NdSiO (C2/m)

This crystal was built from GdSiO (R-3m; itself a constructed crystal) by replacing Gd by Nd.

How was it computed?
The geometry is from PBEsol (our DFT code, 420 eV cutoff) under symmetry constraints. Single-point runs followed with the hybrid HSE06 (VASP). Values from the machine-learned potential SevenNet-0 follow a separate relaxation.

Computing times, on virtual CPUs of a shared AMD EPYC server
Method | k-points | One run
PBEsol (our DFT code) | 7×4×3 | 2 min on 2 CPUs
r2SCAN (our DFT code) | 7×4×3 | 3.3 min on 2 CPUs
HISS (our DFT code) | 4×2×2 | 18 min on 2 CPUs
HSE06 (VASP) | 4×2×2 | not given
SevenNet-0 | n/a | under 1 s on 1 CPU
One run is the wall time to compute the 12-atom cell from scratch, at fixed geometry with those k-points, plus any analysis of its bands, orbitals and charges, which differs between methods.

To within 0.02 Å, the relaxed crystal has the higher symmetry R-3m. In a test of crystals so near a higher symmetry, about one in twenty had stopped over 1 meV per atom short of its minimum. PBEsol: Without U the 4f levels lie too near the Fermi level. HSE06: An open 4f shell can settle in one of several states. Bulk NdSiO was computed with one antiparallel order, which can lower its symmetry. At its relaxed geometry under PBEsol, the parallel order ends about 25 meV per magnetic atom lower, so the moment, gap and stability given are not the ground state's. A review of the runs doubts the band gap from HISS (our DFT code) and HSE06 (VASP), as the result may owe much to the strain of another method's geometry.

What does the calculation predict?
Band gap (eV): PBEsol gives 0.00, HSE06 gives 0.73
Formation energy (eV/atom): PBEsol gives −2.120, SevenNet-0 gives −2.053
Volume per atom (Å³): PBEsol gives 18.15, SevenNet-0 gives 19.04
Bulk modulus (GPa): SevenNet-0 gives 74

It has no band gap in PBEsol.

What is known of its stability?
At 0 K, SevenNet-0 finds no imaginary vibration in a supercell of 48 atoms.

Where are the atoms?
The crystal is monoclinic (C2/m). Its 12-atom cell in POSCAR format:
NdSiO
1.0
-3.8397 0 0
0 -6.6504 -0.002
0 -2.2142 8.5291
O Si Nd
4 4 4
Direct
0 0.8689 0.3918
0 0.1311 0.6082
0.5 0.3689 0.3918
0.5 0.6311 0.6082
0.5 0.1489 0.0535
0.5 0.8511 0.9465
0 0.6489 0.0535
0 0.3511 0.9465
0 0.7756 0.6742
0 0.2244 0.3258
0.5 0.2756 0.6742
0.5 0.7244 0.3258

Nd has 4 O at 2.29 to 2.41 Å.